Relaxed structures from a DFT study of these cases:
- the etch step (*Si)2(*SiH)SiH + F2(g) → (*Si)(*SiH)SiHF + *SiF (F2 breaking the Si-Si back bond) on Si(100)-(2×1), with one H on each dimer atom
- the etch step F2(g) → F (on a further Si) + F (on its neighbour Si), with the surface's Si-Si and Si-Si parted (the first reaction of F2 near the Si-Si back bond of (*Si)2(*SiH)SiH) on Si(100)-(2×1), with one H on each dimer atom

They can include metastable forms and reference structures, such as a clean host or a free molecule. Learned potentials proposed many of the starting structures, and made any amorphous part.

A slab (F2H24Si56), relaxed in r2SCAN+rVV10 with the first 32 atoms held:
82
Lattice="10.8715 0 0 0 10.8715 0 0 0 22.5" pbc="T T F"
H 0.806 0.806 6.005
H 6.239 0.804 6
H 1.912 1.912 6.005
H 7.35 1.914 6
H 3.524 3.524 6.005
H 8.957 3.522 6
H 4.63 4.63 6.005
H 10.068 4.632 6
H 0.804 6.239 6
H 6.242 6.242 6.005
H 7.348 7.348 6.005
H 1.914 7.35 6
H 3.522 8.957 6
H 8.959 8.959 6.005
H 4.632 10.068 6
H 10.066 10.066 6.005
Si 0 0 6.928
Si 5.436 0 6.928
Si 2.718 2.718 6.928
Si 8.154 2.718 6.928
Si 0 5.436 6.928
Si 5.436 5.436 6.928
Si 2.718 8.154 6.928
Si 8.154 8.154 6.928
Si 4.077 1.359 8.287
Si 9.513 1.359 8.287
Si 1.359 4.077 8.287
Si 6.795 4.077 8.287
Si 4.077 6.795 8.287
Si 9.513 6.795 8.287
Si 1.359 9.513 8.287
Si 6.795 9.513 8.287
Si 2.725 0.014 9.624
Si 8.126 0.024 9.64
Si 5.446 2.699 9.647
Si 2.694 5.451 9.645
Si 0.031 8.109 9.641
Si 5.421 8.168 9.631
Si 10.85 2.746 9.655
Si 8.189 5.406 9.662
Si 1.361 1.378 10.946
Si 4.044 4.056 10.939
Si 6.781 6.778 10.93
Si 9.509 9.492 10.888
Si 4.096 9.566 11.001
Si 6.793 1.373 11.077
Si 9.547 4.085 11.128
Si 1.367 6.772 11.097
Si 8.172 8.126 12.219
Si 10.848 10.859 12.199
Si 2.721 2.708 12.317
Si 5.394 5.417 12.25
Si 2.719 8.253 12.36
Si 8.133 2.735 12.487
Si 5.444 10.86 12.458
Si 0.069 5.404 12.585
Si 4.22 6.946 13.586
Si 9.535 1.238 13.675
Si 4.012 1.365 13.748
Si 9.441 6.85 13.734
Si 6.902 9.439 13.683
Si 1.266 9.576 13.674
Si 6.681 4.157 13.753
Si 1.444 3.894 13.907
F 3.16 6.221 14.598
Si 2.183 0.435 14.943
Si 0.413 2.068 14.944
Si 5.983 7.696 14.929
Si 10.368 8.649 14.926
Si 8.66 10.345 14.925
Si 5.055 3.038 15.037
Si 7.634 5.951 14.954
Si 3.011 4.06 15.739
H 10.845 2.4 16.328
H 5.667 2.46 16.272
H 5.522 8.089 16.293
H 10.77 8.292 16.318
H 8.269 10.735 16.311
H 2.543 10.864 16.319
H 7.997 5.584 16.354
F 2.571 2.847 16.74
H 3.012 5.202 16.676

A slab (F2H24Si56), relaxed in r2SCAN+rVV10 with the first 32 atoms held:
82
Lattice="10.8715 0 0 0 10.8715 0 0 0 22.5" pbc="T T F"
H 0.806 0.806 6.005
H 6.239 0.804 6
H 1.912 1.912 6.005
H 7.35 1.914 6
H 3.524 3.524 6.005
H 8.957 3.522 6
H 4.63 4.63 6.005
H 10.068 4.632 6
H 0.804 6.239 6
H 6.242 6.242 6.005
H 7.348 7.348 6.005
H 1.914 7.35 6
H 3.522 8.957 6
H 8.959 8.959 6.005
H 4.632 10.068 6
H 10.066 10.066 6.005
Si 0 0 6.928
Si 5.436 0 6.928
Si 2.718 2.718 6.928
Si 8.154 2.718 6.928
Si 0 5.436 6.928
Si 5.436 5.436 6.928
Si 2.718 8.154 6.928
Si 8.154 8.154 6.928
Si 4.077 1.359 8.287
Si 9.513 1.359 8.287
Si 1.359 4.077 8.287
Si 6.795 4.077 8.287
Si 4.077 6.795 8.287
Si 9.513 6.795 8.287
Si 1.359 9.513 8.287
Si 6.795 9.513 8.287
Si 8.13 0.026 9.64
Si 5.455 2.705 9.647
Si 10.86 2.731 9.632
Si 8.139 5.43 9.622
Si 2.701 5.46 9.645
Si 0.043 8.124 9.642
Si 5.408 8.176 9.654
Si 2.747 10.838 9.666
Si 1.38 1.378 10.938
Si 4.095 4.106 10.935
Si 6.777 6.795 10.944
Si 9.534 9.517 10.892
Si 9.458 4.056 10.996
Si 6.781 1.357 11.076
Si 1.375 6.784 11.096
Si 4.068 9.475 11.129
Si 8.165 8.179 12.204
Si 0.031 10.854 12.222
Si 2.737 2.771 12.265
Si 5.444 5.429 12.305
Si 10.765 5.431 12.358
Si 5.418 0.018 12.489
Si 8.173 2.703 12.452
Si 2.743 8.082 12.583
Si 1.212 3.958 13.603
Si 9.599 1.259 13.688
Si 6.794 4.138 13.73
Si 9.452 6.892 13.678
Si 6.919 9.497 13.684
Si 1.307 9.587 13.739
Si 4.001 1.472 13.754
Si 4.252 6.698 13.893
F 1.907 5.058 14.583
Si 0.468 2.185 14.94
Si 7.712 5.967 14.93
Si 6.072 7.733 14.927
Si 10.38 8.659 14.932
Si 8.689 10.372 14.929
Si 2.206 0.523 14.958
Si 5.151 3.076 15.04
Si 4.187 5.132 15.735
H 5.767 2.446 16.248
H 0.063 2.623 16.307
H 8.12 5.602 16.317
H 5.73 8.123 16.326
H 10.736 8.255 16.323
H 8.298 10.762 16.315
H 2.574 0.157 16.357
H 5.315 5.615 16.591
F 2.991 5.066 16.8
